Relaxed structures from a DFT study of interstitial H near the interface of SiO2 on Si0.75Ge0.25(001) strained to Si

They can include metastable forms and reference structures, such as a clean host or a free molecule. Learned potentials proposed many of the starting structures, and made any amorphous part.

A periodic cell (Ge20H7O69Si113, charge -1), relaxed in r2SCAN:
209
Lattice="10.8886 0 0 0 10.8886 0 0.5327 0.1803 30.2467" pbc="T T T"
O 2.816 8.198 0.156
O 8.33 2.705 0.262
Si 7.432 7.329 0.523
Si 4.413 4.099 0.647
Si 1.661 7.105 0.612
Si 3.962 9.301 0.639
Si 1.312 1.34 0.765
Si 7.26 1.557 0.781
Si 9.101 9.051 0.765
Si 9.416 3.801 0.871
Si 2.82 5.411 1.851
Si 8.283 5.59 1.928
Si 5.656 8.158 1.879
Si 2.846 0.04 1.98
Si 0.092 8.204 1.97
Si 5.699 2.771 2.072
Si 8.3 10.836 2.1
Si 10.915 2.624 2.215
Si 4.233 6.794 3.232
Si 4.226 1.406 3.338
Si 1.506 4.077 3.333
Si 1.477 9.55 3.339
Si 7.027 4.175 3.388
Si 9.693 6.792 3.353
Si 6.841 9.531 3.375
Si 9.598 1.274 3.533
Si 2.888 8.177 4.641
Si 2.883 2.763 4.714
Ge 5.539 5.452 4.73
Si 8.298 8.185 4.679
Si 8.314 2.767 4.785
Ge 0.148 5.429 4.759
Ge 0.127 10.818 4.837
Ge 5.53 10.91 4.781
Ge 1.521 1.395 6.147
Ge 1.551 6.843 6.126
Ge 6.952 6.845 6.131
Si 4.165 9.508 6.131
Ge 6.934 1.418 6.178
Si 4.199 4.087 6.152
Si 9.674 4.069 6.177
Si 9.605 9.47 6.176
Si 5.551 2.764 7.548
Si 8.307 5.436 7.513
Si 2.877 5.453 7.537
Si 5.551 8.197 7.518
Si 11.007 8.157 7.521
Si 2.849 10.873 7.525
Si 8.298 10.887 7.537
Si 11.018 2.728 7.554
Si 4.186 1.385 8.866
Si 9.641 1.37 8.91
Si 1.518 4.073 8.888
Si 6.953 4.09 8.894
Si 4.212 6.835 8.904
Si 9.653 6.797 8.875
Si 1.478 9.518 8.88
Si 6.921 9.537 8.888
Si 8.298 8.166 10.218
Si 2.883 2.742 10.267
Si 8.3 2.748 10.285
Ge 5.577 5.444 10.287
Ge 11.003 5.405 10.264
Si 2.85 8.202 10.267
Ge 5.526 10.911 10.262
Ge 10.996 10.862 10.292
Si 9.596 9.477 11.644
Ge 1.532 1.374 11.677
Ge 6.891 1.417 11.697
Si 4.22 4.072 11.689
Si 9.655 4.065 11.699
Ge 1.511 6.795 11.667
Ge 6.978 6.835 11.696
Si 4.163 9.57 11.676
Si 11.035 2.719 13.045
Si 10.935 8.105 13.005
Si 5.552 8.238 12.992
Si 8.223 10.827 12.986
Si 2.908 5.433 13.062
Si 8.333 5.431 13.093
Si 2.856 10.905 13.131
Si 5.534 2.782 13.158
Si 9.603 1.291 14.254
Si 1.414 9.434 14.314
Si 1.549 4.059 14.403
Si 4.261 6.889 14.367
Si 6.873 9.529 14.424
Si 6.973 4.135 14.5
Si 9.643 6.801 14.495
Si 4.179 1.42 14.558
Si 10.89 10.75 15.588
Si 8.366 2.651 15.705
Si 2.798 8.16 15.699
Ge 11.085 5.413 15.814
Ge 5.759 5.739 15.835
Si 8.261 8.217 15.8
Si 3.016 2.973 15.939
Ge 5.573 10.915 15.903
O 1.065 0.876 16.319
Si 10.071 3.619 16.979
Si 4.198 4.601 17.075
Si 1.807 6.575 17.12
Si 3.951 9.61 17.095
Si 9.408 9.752 17.09
Si 7.29 1.157 17.151
Si 0.803 2.01 17.447
O 2.311 2.627 17.444
Ge 6.923 7.178 17.493
O 3.021 5.606 17.65
O 8.362 10.902 17.653
H 3.024 10.535 17.806
O 5.004 3.971 18.344
H 9.653 3.985 18.344
O 1.098 7.213 18.441
O 9.986 8.966 18.414
O 6.786 1.998 18.458
Si 5.327 8.562 18.616
O 11.194 1.235 18.779
Si 6.305 3.401 19.104
O 7.538 4.464 19.129
O 9.58 6.415 19.182
Si 10.621 7.671 19.166
Si 7.996 6.021 19.357
O 5.924 9.855 19.46
O 4.74 7.536 19.768
Si 10.907 1.254 20.365
O 5.828 3.12 20.607
O 9.316 1.196 20.725
O 11.027 8.139 20.66
O 0.657 2.617 20.921
O 7.718 6.318 20.94
O 4.626 0.802 21.006
Si 5.622 10.42 20.954
O 0.682 10.785 20.968
O 3.243 2.993 21.244
Si 4.55 7.676 21.377
Si 4.698 2.356 21.466
Si 10.912 9.445 21.609
O 7.018 10.915 21.572
O 1.567 4.985 21.661
O 3.027 7.278 21.738
Si 8.577 0.264 21.842
Si 1.77 3.366 21.814
O 4.918 9.209 21.781
O 9.329 9.718 21.844
O 5.513 6.681 22.199
Si 7.008 6.1 22.386
Si 2.312 6.093 22.58
O 6.968 4.541 22.842
O 5.195 2.526 22.999
O 0.763 9.18 23.008
O 8.73 0.961 23.281
O 1.524 2.832 23.315
O 3.452 5.259 23.367
O 7.74 6.937 23.554
O 1.325 6.725 23.685
Si 6.194 3.503 23.829
H 1.959 3.248 24.067
Si 0.644 8.099 24.202
O 9.995 7.791 24.502
Si 8.083 1.211 24.737
O 7.207 2.573 24.67
O 5.335 4.373 24.888
Si 3.912 5.128 24.905
Si 8.56 7.219 24.921
O 7.156 10.82 25.144
O 1.34 8.68 25.518
O 2.745 4.211 25.567
O 4.039 6.589 25.563
O 9.324 1.433 25.745
O 8.729 5.829 25.745
O 7.835 8.349 25.82
O 5.362 8.882 25.976
Si 6.83 9.573 26.146
H 2.88 10.594 26.089
O 0.753 2.704 26.406
Si 4.513 7.676 26.675
Si 2.148 9.472 26.684
Si 10.145 2.242 26.879
Si 2.04 3.564 26.878
H 10.107 8.594 26.937
O 9.32 3.606 27.19
Si 8.963 5.192 27.223
O 3.2 8.383 27.306
O 3.131 2.608 27.583
H 9.748 8.5 27.574
O 6.929 10.19 27.644
O 5.28 4.176 27.65
O 5.387 6.852 27.765
O 1.133 10.048 27.797
O 1.653 4.773 27.862
O 10.204 5.986 27.913
O 5.4 1.457 27.952
O 7.593 5.378 28.045
O 10.329 1.212 28.113
Si 4.59 2.825 28.251
Si 6.017 5.469 28.343
Si 6.16 0.238 28.728
Si 0.583 5.523 28.818
Si 11.048 10.826 28.837
O 1.375 6.742 29.524
O 9.967 9.813 29.477
O 5.09 10.212 29.528
O 7.221 0.942 29.713
O 4.465 3.097 29.841
O 10.912 4.455 29.878
O 5.743 5.367 29.938
O 1.031 0.451 30.081
H 2.385 2.532 30.099

A periodic cell (Ge20H7O69Si113, charge +1), relaxed in r2SCAN:
209
Lattice="10.8886 0 0 0 10.8886 0 0.5327 0.1803 30.2467" pbc="T T T"
O 2.837 8.2 0.135
O 8.342 2.719 0.22
Si 4.415 4.137 0.612
Si 1.677 7.104 0.576
Si 3.934 9.34 0.605
Si 1.287 1.266 0.679
Si 7.259 1.578 0.734
Si 9.483 3.757 0.799
Si 9.229 9.18 0.766
Si 7.549 7.459 1.049
Si 2.823 5.421 1.829
Si 2.833 0.047 1.956
Si 5.687 2.776 2.023
Si 8.358 5.465 1.991
Si 0.139 8.211 1.967
Si 5.543 8.229 1.974
Si 8.302 10.887 2.095
Si 0.075 2.606 2.159
Si 4.221 1.416 3.305
Si 1.512 4.082 3.302
Si 4.196 6.764 3.271
Si 1.492 9.568 3.348
Si 6.987 4.134 3.404
Si 9.711 6.839 3.372
Si 6.878 9.572 3.413
Si 9.636 1.297 3.517
Si 2.883 2.769 4.698
Ge 5.541 5.451 4.749
Si 2.878 8.179 4.659
Si 8.306 8.202 4.722
Ge 5.505 0.036 4.783
Si 8.322 2.759 4.781
Ge 0.144 5.41 4.752
Ge 0.138 10.833 4.839
Ge 1.532 1.408 6.146
Ge 1.536 6.843 6.126
Ge 6.951 6.847 6.146
Si 4.162 9.507 6.14
Ge 6.938 1.413 6.173
Si 4.194 4.081 6.153
Si 9.665 4.068 6.178
Si 9.624 9.492 6.194
Si 5.554 2.762 7.546
Si 8.311 5.439 7.522
Si 2.871 5.451 7.535
Si 5.551 8.203 7.527
Si 11.011 8.162 7.533
Si 2.853 10.883 7.529
Si 8.299 10.893 7.547
Si 0.135 2.735 7.553
Si 4.192 1.388 8.871
Si 9.645 1.38 8.914
Si 1.518 4.078 8.893
Si 6.954 4.091 8.897
Si 4.208 6.838 8.904
Si 9.658 6.799 8.882
Si 1.485 9.524 8.886
Si 6.922 9.543 8.895
Si 8.3 8.17 10.219
Si 2.887 2.746 10.268
Si 8.305 2.755 10.29
Ge 5.575 5.446 10.287
Ge 11.009 5.411 10.272
Si 2.856 8.208 10.273
Ge 5.53 10.918 10.27
Ge 11.001 10.869 10.293
Si 9.6 9.481 11.643
Ge 1.538 1.38 11.679
Ge 6.896 1.425 11.702
Si 4.223 4.076 11.692
Si 9.66 4.071 11.704
Ge 1.519 6.801 11.672
Ge 6.981 6.839 11.695
Si 4.17 9.574 11.682
Si 11.043 2.726 13.048
Si 10.941 8.111 13.005
Si 5.561 8.243 12.996
Si 8.227 10.831 12.983
Si 2.916 5.44 13.067
Si 8.339 5.439 13.095
Si 2.863 10.912 13.133
Si 5.541 2.791 13.16
Si 9.608 1.295 14.248
Si 1.423 9.438 14.313
Si 1.559 4.065 14.408
Si 4.272 6.893 14.371
Si 6.884 9.535 14.427
Si 6.98 4.143 14.503
Si 9.652 6.808 14.497
Si 4.189 1.427 14.559
Si 10.901 10.759 15.584
Si 8.378 2.659 15.7
Si 2.81 8.167 15.698
Ge 11.094 5.419 15.816
Ge 5.774 5.749 15.841
Si 8.278 8.228 15.801
Si 3.029 2.981 15.945
Ge 5.583 10.925 15.903
O 1.078 0.904 16.282
Si 10.08 3.625 16.981
Si 4.211 4.611 17.082
Si 1.818 6.584 17.122
Si 3.959 9.623 17.091
Si 9.424 9.766 17.097
Si 7.302 1.17 17.152
Si 0.814 2.011 17.438
O 2.321 2.63 17.443
Ge 6.944 7.191 17.495
O 3.031 5.615 17.647
O 8.373 10.914 17.648
H 3.027 10.55 17.792
O 5.021 3.989 18.348
H 9.649 3.994 18.341
O 1.11 7.228 18.437
O 9.997 8.978 18.418
O 6.805 2.02 18.452
Si 5.346 8.579 18.606
O 11.202 1.203 18.749
Si 6.324 3.42 19.108
O 7.552 4.487 19.144
O 9.596 6.428 19.186
Si 10.636 7.684 19.169
Si 8.015 6.039 19.373
O 5.943 9.873 19.449
O 4.767 7.546 19.753
Si 10.918 1.25 20.337
O 5.849 3.133 20.61
O 9.328 1.196 20.703
O 11.043 8.15 20.664
O 0.666 2.627 20.86
Si 5.638 10.433 20.945
O 4.642 0.813 21
O 7.746 6.348 20.96
O 0.698 10.796 20.97
O 3.254 2.998 21.223
Si 4.565 7.692 21.359
Si 4.709 2.367 21.454
O 1.583 4.994 21.6
Si 10.928 9.458 21.609
O 7.032 10.923 21.574
O 3.037 7.295 21.707
Si 8.591 0.276 21.827
Si 1.772 3.373 21.76
O 4.932 9.222 21.77
O 9.346 9.732 21.858
O 5.519 6.696 22.195
Si 7.014 6.129 22.393
Si 2.325 6.095 22.522
O 6.988 4.57 22.859
O 5.197 2.548 22.992
O 0.772 9.183 23.015
O 8.744 0.992 23.264
O 1.5 2.853 23.266
O 3.471 5.267 23.316
O 1.34 6.704 23.644
O 7.706 6.98 23.592
Si 6.199 3.52 23.816
H 1.971 3.255 24.002
Si 0.664 8.07 24.173
O 10.024 7.744 24.503
Si 8.089 1.231 24.709
O 7.198 2.581 24.674
Si 3.916 5.14 24.85
O 5.337 4.387 24.884
Si 8.579 7.226 24.925
O 7.193 10.818 25.135
O 2.742 4.227 25.514
O 4.034 6.59 25.546
O 1.366 8.614 25.509
O 9.312 1.46 25.748
O 8.706 5.819 25.747
O 7.952 8.368 25.904
O 5.435 8.85 25.93
Si 6.884 9.569 26.123
H 2.812 10.619 26.08
O 0.75 2.716 26.395
Si 4.538 7.682 26.626
Si 2.141 9.447 26.649
Si 2.036 3.595 26.817
Si 10.147 2.254 26.866
O 9.345 3.627 27.235
Si 8.973 5.207 27.215
O 3.255 8.424 27.284
O 3.127 2.654 27.549
O 5.334 4.158 27.634
O 6.933 10.184 27.638
O 5.411 6.856 27.738
O 1.642 4.821 27.789
O 1.085 9.959 27.776
O 10.18 6.058 27.923
O 5.37 1.46 27.964
O 10.342 1.201 28.097
O 7.627 5.434 28.099
Si 4.575 2.842 28.227
Si 6.023 5.466 28.306
Si 6.168 0.251 28.695
Si 0.595 5.561 28.76
Si 11.011 10.775 28.779
H 7.932 7.197 29.327
H 7.559 7.873 29.419
O 9.9 9.746 29.405
O 1.382 6.766 29.495
O 5.131 10.203 29.525
O 7.241 0.947 29.677
O 4.415 3.159 29.812
O 10.941 4.478 29.827
H 2.346 2.366 29.914
O 5.772 5.408 29.919
O 0.926 0.332 30.112

A periodic cell (Ge20H7O69Si113, charge -1), relaxed in r2SCAN:
209
Lattice="10.8886 0 0 0 10.8886 0 0.5327 0.1803 30.2467" pbc="T T T"
O 2.803 8.195 0.167
O 8.316 2.702 0.273
Si 7.418 7.325 0.533
Si 1.647 7.101 0.622
Si 3.949 9.297 0.65
Si 4.399 4.096 0.658
Si 1.297 1.335 0.775
Si 7.246 1.553 0.792
Si 9.086 9.046 0.775
Si 9.403 3.798 0.882
Si 2.806 5.407 1.862
Si 8.269 5.586 1.938
Si 5.642 8.155 1.889
Si 2.832 0.036 1.991
Si 0.078 8.201 1.98
Si 5.686 2.768 2.082
Si 8.286 10.832 2.11
Si 10.903 2.621 2.225
Si 4.219 6.791 3.243
Si 4.212 1.402 3.349
Si 1.492 4.074 3.344
Si 1.463 9.546 3.35
Si 7.013 4.171 3.398
Si 9.679 6.789 3.363
Si 6.827 9.527 3.386
Si 9.584 1.27 3.542
Si 2.869 2.759 4.725
Ge 5.525 5.448 4.74
Si 2.874 8.173 4.652
Si 8.284 8.181 4.689
Si 8.3 2.763 4.795
Ge 0.134 5.425 4.77
Ge 0.113 10.814 4.847
Ge 5.516 10.906 4.792
Ge 1.537 6.84 6.137
Ge 6.938 6.842 6.141
Si 4.151 9.504 6.142
Ge 1.507 1.391 6.157
Ge 6.92 1.414 6.188
Si 4.185 4.083 6.163
Si 9.66 4.065 6.187
Si 9.591 9.466 6.186
Si 2.862 5.449 7.548
Si 8.293 5.432 7.524
Si 5.537 8.193 7.529
Si 10.992 8.153 7.532
Si 2.835 10.869 7.535
Si 8.283 10.883 7.548
Si 11.004 2.724 7.565
Si 5.536 2.76 7.559
Si 4.171 1.381 8.877
Si 9.627 1.366 8.921
Si 1.504 4.069 8.899
Si 6.939 4.086 8.905
Si 4.197 6.831 8.915
Si 9.639 6.793 8.886
Si 1.463 9.514 8.891
Si 6.907 9.533 8.899
Si 8.284 8.162 10.228
Si 2.869 2.738 10.278
Si 8.286 2.744 10.296
Ge 5.563 5.439 10.298
Ge 10.989 5.401 10.275
Si 2.836 8.198 10.278
Ge 5.511 10.907 10.273
Ge 10.982 10.858 10.303
Ge 1.518 1.37 11.687
Ge 6.876 1.413 11.708
Si 4.206 4.067 11.7
Si 9.641 4.061 11.709
Ge 1.497 6.79 11.678
Ge 6.963 6.831 11.706
Si 9.582 9.473 11.655
Si 4.149 9.566 11.687
Si 10.92 8.101 13.016
Si 5.538 8.234 13.003
Si 8.209 10.822 12.996
Si 11.021 2.715 13.056
Si 2.894 5.429 13.073
Si 8.319 5.427 13.104
Si 2.841 10.901 13.141
Si 5.519 2.778 13.169
Si 9.589 1.287 14.264
Si 1.4 9.43 14.324
Si 1.535 4.055 14.414
Si 4.247 6.885 14.378
Si 6.859 9.525 14.435
Si 6.959 4.13 14.511
Si 9.628 6.797 14.506
Si 4.165 1.416 14.569
Si 10.876 10.746 15.598
Si 8.352 2.647 15.715
Si 2.784 8.156 15.71
Ge 11.071 5.409 15.825
Ge 5.745 5.735 15.847
Si 8.246 8.212 15.811
Ge 5.558 10.911 15.914
Si 3.002 2.969 15.95
O 1.051 0.871 16.331
Si 10.057 3.615 16.99
Si 4.184 4.598 17.086
Si 1.793 6.571 17.131
Si 3.937 9.606 17.106
Si 9.393 9.747 17.101
Si 7.276 1.153 17.162
Si 0.788 2.006 17.458
O 2.297 2.623 17.455
Ge 6.909 7.174 17.505
O 3.007 5.602 17.661
O 8.348 10.898 17.664
H 3.01 10.53 17.817
O 4.99 3.968 18.355
H 9.638 3.981 18.355
O 9.972 8.962 18.425
O 6.772 1.994 18.469
O 1.084 7.209 18.452
Si 5.313 8.558 18.627
O 11.18 1.232 18.791
Si 6.291 3.397 19.115
O 7.524 4.46 19.141
O 9.566 6.412 19.192
Si 10.607 7.668 19.176
Si 7.982 6.017 19.369
O 5.909 9.851 19.472
O 4.725 7.533 19.779
Si 10.893 1.25 20.376
O 5.814 3.116 20.618
O 9.302 1.193 20.737
O 11.013 8.136 20.671
O 0.642 2.614 20.933
O 4.611 0.797 21.019
O 7.706 6.314 20.953
Si 5.607 10.416 20.966
O 0.668 10.781 20.98
O 3.228 2.989 21.258
Si 4.536 7.672 21.389
Si 4.684 2.351 21.479
Si 10.898 9.442 21.62
O 7.004 10.912 21.583
O 1.552 4.982 21.673
Si 1.755 3.362 21.827
O 3.012 7.274 21.75
O 4.905 9.204 21.793
Si 8.562 0.261 21.854
O 9.314 9.715 21.856
O 5.499 6.675 22.209
Si 6.994 6.095 22.398
Si 2.298 6.089 22.592
O 6.955 4.537 22.853
O 5.182 2.522 23.011
O 0.749 9.176 23.02
O 8.716 0.958 23.292
O 1.508 2.829 23.328
O 3.439 5.254 23.378
O 7.724 6.933 23.566
O 1.312 6.722 23.698
Si 6.181 3.499 23.841
H 1.946 3.243 24.08
Si 0.63 8.095 24.214
O 9.981 7.786 24.512
Si 8.069 1.207 24.748
O 7.194 2.569 24.683
O 5.322 4.369 24.9
Si 3.898 5.123 24.916
Si 8.546 7.215 24.933
O 7.142 10.816 25.154
O 1.325 8.678 25.53
O 2.732 4.205 25.577
O 4.024 6.584 25.575
O 9.31 1.428 25.757
O 8.714 5.825 25.756
O 7.823 8.346 25.833
O 5.349 8.877 25.986
H 2.866 10.59 26.099
Si 6.816 9.569 26.157
O 0.739 2.7 26.417
Si 4.499 7.672 26.685
Si 2.134 9.468 26.696
Si 10.131 2.238 26.89
Si 2.026 3.56 26.888
H 10.096 8.592 26.943
O 9.307 3.602 27.201
Si 8.949 5.188 27.235
O 3.186 8.38 27.316
O 3.116 2.605 27.595
H 9.74 8.497 27.582
O 5.265 4.172 27.662
O 6.915 10.186 27.655
O 5.373 6.849 27.775
O 1.121 10.046 27.81
O 1.638 4.77 27.871
O 10.19 5.983 27.924
O 5.385 1.454 27.963
O 10.315 1.208 28.125
O 7.579 5.373 28.056
Si 4.575 2.821 28.262
Si 6.002 5.465 28.354
Si 6.146 0.235 28.739
Si 0.569 5.52 28.829
Si 11.034 10.822 28.849
O 1.361 6.738 29.534
O 9.952 9.806 29.486
O 5.077 10.208 29.54
O 7.207 0.939 29.723
O 4.45 3.094 29.852
O 10.899 4.45 29.888
O 5.729 5.363 29.949
O 1.012 0.445 30.096
H 2.371 2.523 30.106

A periodic cell (Ge20H7O69Si113, charge +1), relaxed in HSE06:
209
Lattice="10.8886 0 0 0 10.8886 0 0.5327 0.1803 30.2467" pbc="T T T"
O 2.825 8.121 0.135
O 8.282 2.709 0.221
O 8.578 8.466 0.351
Si 4.318 4.094 0.646
Si 1.667 7.053 0.616
Si 7.399 7.301 0.631
Si 3.93 9.245 0.629
Si 0.978 0.882 0.668
Si 7.218 1.573 0.758
Si 9.424 3.751 0.794
Si 9.612 9.498 1.085
Si 2.811 5.407 1.889
Si 8.313 5.506 1.922
Si 5.605 8.172 1.921
Si 2.727 10.787 1.947
Si 5.625 2.743 2.027
Si 10.917 2.531 2.086
Si 8.272 0.091 2.229
Si 0.248 8.137 2.152
Si 4.139 1.359 3.263
Si 1.491 4 3.276
Si 4.226 6.768 3.277
Si 6.98 4.132 3.362
Si 9.664 6.768 3.382
Si 6.865 9.513 3.399
Si 1.546 9.502 3.504
Si 9.642 1.345 3.604
Si 2.86 2.721 4.697
Ge 0.122 5.348 4.729
Ge 5.543 5.423 4.743
Si 2.946 8.129 4.746
Si 8.296 8.168 4.723
Ge 5.471 10.879 4.738
Si 8.301 2.802 4.808
Ge 0.127 10.815 4.885
Ge 6.909 1.388 6.136
Si 4.185 4.05 6.138
Ge 1.528 6.777 6.12
Ge 1.527 1.388 6.181
Si 9.656 4.067 6.215
Ge 6.943 6.821 6.155
Si 4.192 9.492 6.189
Si 9.603 9.457 6.204
Si 5.546 2.738 7.532
Si 2.869 5.411 7.537
Si 8.307 5.436 7.545
Si 11.01 8.126 7.522
Si 8.277 10.876 7.532
Si 11.011 2.719 7.572
Si 5.568 8.181 7.557
Si 2.857 10.863 7.551
Si 4.193 1.377 8.878
Si 9.626 1.358 8.908
Si 1.516 4.055 8.904
Si 6.946 4.067 8.889
Si 4.2 6.813 8.902
Si 9.658 6.792 8.894
Si 1.481 9.493 8.879
Si 6.93 9.529 8.91
Si 8.309 8.164 10.229
Si 2.888 2.731 10.273
Si 8.297 2.738 10.286
Ge 5.573 5.426 10.281
Ge 11.01 5.401 10.275
Si 2.852 8.187 10.27
Ge 10.993 10.846 10.28
Ge 5.532 10.906 10.274
Ge 1.533 1.359 11.669
Ge 6.894 1.415 11.708
Si 4.221 4.064 11.692
Si 9.654 4.058 11.695
Ge 1.518 6.79 11.68
Ge 6.977 6.826 11.687
Si 9.604 9.472 11.65
Si 4.163 9.56 11.675
Si 11.041 2.716 13.032
Si 10.942 8.108 13.01
Si 5.557 8.234 12.986
Si 8.231 10.821 12.983
Si 2.92 5.429 13.065
Si 8.336 5.428 13.086
Si 2.861 10.898 13.127
Si 5.537 2.785 13.159
Si 9.614 1.291 14.238
Si 1.426 9.434 14.316
Si 1.556 4.054 14.391
Si 4.272 6.888 14.363
Si 6.879 9.528 14.415
Si 4.182 1.42 14.549
Si 6.977 4.14 14.494
Si 9.643 6.803 14.486
Si 10.899 10.759 15.578
Si 8.381 2.656 15.676
Si 2.817 8.161 15.693
Ge 11.096 5.416 15.791
Ge 5.776 5.752 15.836
Si 8.265 8.221 15.789
Si 3.021 2.975 15.93
Ge 5.583 10.923 15.89
O 1.063 0.888 16.31
Si 10.076 3.628 16.953
Si 7.306 1.176 17.132
Si 4.208 4.605 17.067
Si 1.819 6.577 17.105
Si 3.962 9.623 17.084
Si 9.412 9.762 17.071
Si 0.807 2.022 17.436
O 2.314 2.634 17.424
Ge 6.936 7.199 17.498
O 3.027 5.605 17.628
O 8.37 10.913 17.622
H 3.025 10.551 17.771
O 5.029 3.988 18.328
H 9.629 4.012 18.303
O 6.821 2.041 18.426
O 1.104 7.223 18.412
O 9.997 8.972 18.382
Si 5.343 8.599 18.615
O 11.2 1.261 18.773
Si 6.332 3.431 19.091
O 7.552 4.504 19.142
Si 10.641 7.693 19.147
O 9.6 6.441 19.185
Si 8.021 6.052 19.373
O 5.927 9.896 19.456
O 4.766 7.573 19.766
Si 10.933 1.285 20.359
O 5.857 3.142 20.591
O 11.06 8.183 20.63
O 9.348 1.228 20.741
O 0.687 2.652 20.897
O 4.659 0.836 21.031
O 7.761 6.368 20.958
Si 5.645 10.453 20.954
O 0.713 10.822 20.967
O 3.274 3.029 21.242
Si 4.579 7.717 21.371
Si 4.729 2.394 21.46
Si 10.946 9.477 21.587
O 7.053 10.927 21.567
O 1.59 5.01 21.674
O 3.06 7.302 21.729
Si 8.607 0.281 21.836
Si 1.797 3.389 21.796
O 4.937 9.246 21.781
O 9.367 9.744 21.841
O 5.549 6.736 22.201
Si 7.043 6.173 22.398
Si 2.355 6.118 22.567
O 7.015 4.619 22.87
O 5.235 2.592 22.989
O 0.789 9.195 22.992
O 8.753 0.96 23.291
O 1.547 2.836 23.291
O 3.506 5.282 23.341
O 7.74 7.033 23.586
O 1.405 6.758 23.703
Si 6.234 3.557 23.816
H 2.002 3.243 24.031
Si 0.688 8.12 24.182
O 10.056 7.772 24.51
Si 8.087 1.244 24.718
O 7.246 2.618 24.654
O 5.378 4.403 24.903
Si 3.958 5.154 24.869
Si 8.596 7.295 24.926
O 7.148 10.872 25.155
O 2.794 4.251 25.548
O 4.068 6.608 25.543
O 1.342 8.738 25.516
O 9.305 1.448 25.777
O 8.692 5.91 25.773
O 7.989 8.467 25.882
O 5.462 8.832 25.962
H 2.943 10.639 26.015
Si 6.875 9.613 26.14
O 0.726 2.816 26.257
Si 4.555 7.672 26.65
Si 2.225 9.512 26.616
Si 10.16 2.344 26.797
Si 1.999 3.644 26.801
O 9.338 3.681 27.168
Si 8.914 5.245 27.222
O 3.263 8.436 27.263
O 2.996 2.641 27.585
O 6.882 10.246 27.643
O 5.188 4.128 27.704
O 1.562 4.863 27.762
O 5.354 6.819 27.782
O 1.265 10.12 27.8
O 7.526 5.32 28.035
O 10.097 6.072 27.995
O 10.486 1.373 28.081
O 5.259 1.466 28.11
Si 4.422 2.83 28.313
Si 5.953 5.418 28.336
H 9.694 9.86 28.343
Si 10.846 10.743 28.486
Si 6.109 0.241 28.752
Si 0.527 5.551 28.787
H 7.521 7.168 29.507
H 1.939 1.56 29.595
O 1.315 6.731 29.569
O 5.096 10.163 29.563
O 7.221 0.891 29.727
O 10.912 4.42 29.817
O 4.15 3.164 29.884
O 5.716 5.316 29.945
O 11.135 10.751 30.204
